Relaxed point defects in Hf5N4 (R-3m)

Each is one defect in a periodic cell, named by the atoms that it adds and removes. Nearby atoms may have rearranged, and its site needn't be the most stable one. Unless it was free, the lattice is the bulk crystal's, which may come from another functional.

One interstitial N atom (Hf45N37), relaxed in r2SCAN with the lattice free:
82
Lattice="-4.7772 -8.2907 0.0191 -9.5543 0 0 0 7.3997 -13.1385" pbc="T T T"
Hf -6.368 7.388 -13.134
N -12.741 0.038 -11.822
N -9.548 0.038 -11.822
N -6.368 0.041 -11.816
N -11.145 2.798 -11.821
N -7.96 2.792 -11.83
N -4.775 2.792 -11.83
N -9.55 5.553 -11.824
N -6.368 5.552 -11.82
N -3.185 5.553 -11.824
Hf -12.728 -1.805 -10.473
Hf -9.561 -1.805 -10.473
Hf -6.368 -1.804 -10.494
Hf -11.145 0.957 -10.458
Hf -7.961 0.964 -10.467
Hf -4.774 0.964 -10.467
Hf -9.545 3.716 -10.482
Hf -6.368 3.722 -10.466
Hf -3.19 3.716 -10.482
N -9.544 1.889 -9.252
N -3.191 1.889 -9.252
N -11.145 -0.892 -9.241
N -7.948 -0.891 -9.223
N -4.787 -0.891 -9.223
N -6.368 1.878 -9.235
N -7.962 4.651 -9.248
N -4.773 4.651 -9.248
N -1.59 4.661 -9.244
Hf -11.145 -2.729 -7.857
Hf -7.949 -2.722 -7.869
Hf -4.786 -2.722 -7.869
Hf -6.368 0.016 -7.866
Hf -9.576 0.056 -7.89
Hf -3.159 0.056 -7.89
Hf -7.958 2.803 -7.872
Hf -4.777 2.803 -7.872
Hf -1.59 2.777 -7.902
N -6.368 -1.829 -6.562
Hf -6.368 -3.673 -5.259
Hf -11.145 -0.929 -5.268
Hf -7.949 -0.935 -5.255
Hf -4.786 -0.935 -5.255
Hf -9.554 1.831 -5.272
Hf -3.181 1.831 -5.272
Hf -12.714 -3.713 -5.234
Hf -9.576 -3.713 -5.234
Hf -6.368 1.856 -5.242
N -12.745 -5.546 -3.873
N -9.544 -5.546 -3.873
N -6.368 -5.536 -3.89
N -11.145 -2.765 -3.884
N -7.948 -2.766 -3.901
N -4.787 -2.766 -3.901
N -9.55 -0.017 -3.896
N -6.368 -0.027 -3.899
N -3.185 -0.017 -3.896
Hf -11.145 -4.614 -2.666
Hf -7.961 -4.621 -2.658
Hf -4.774 -4.621 -2.658
Hf -9.561 -1.852 -2.651
Hf -3.174 -1.852 -2.651
Hf -7.967 0.917 -2.661
Hf -4.768 0.917 -2.661
Hf -1.59 0.911 -2.677
Hf -6.368 -1.853 -2.631
N -11.145 -6.455 -1.304
N -7.96 -6.449 -1.295
N -4.775 -6.449 -1.295
N -9.548 -3.696 -1.302
N -6.368 -3.698 -1.309
N -3.187 -3.696 -1.302
N -7.963 -0.92 -1.32
N -4.773 -0.92 -1.32
N -1.59 -0.919 -1.324
Hf -12.728 -5.529 0.007
Hf -9.562 -5.529 0.007
Hf -6.368 -5.529 0.007
Hf -11.145 -2.755 -0.01
Hf -7.954 -2.753 0.007
Hf -4.782 -2.753 0.007
Hf -9.559 -0.014 -0.013
Hf -3.177 -0.014 -0.013
